Relaxed crystal structures

Zn4Ga3B3O13 (P-43n), relaxed in r2SCAN:
{"group": "P-43n", "cell": {"a": 7.958}, "sites": [["Ga", "6c", 0.25, 0.5, 0], ["B", "6d", 0.25, 0, 0.5], ["Zn", "8e", 0.1462, 0.1462, 0.1462], ["O", "2a", 0, 0, 0], ["O", "24i", 0.1486, 0.1117, 0.3916]]}

BeGa2O4 (I-42d), relaxed in r2SCANh:
{"group": "I-42d", "cell": {"a": 6.57, "c": 6.47}, "sites": [["Be", "4b", 0, 0, 0.5], ["Ga", "8d", 0.1521, 0.25, 0.125], ["O", "16e", 0.2936, 0.4905, 0.1449]]}
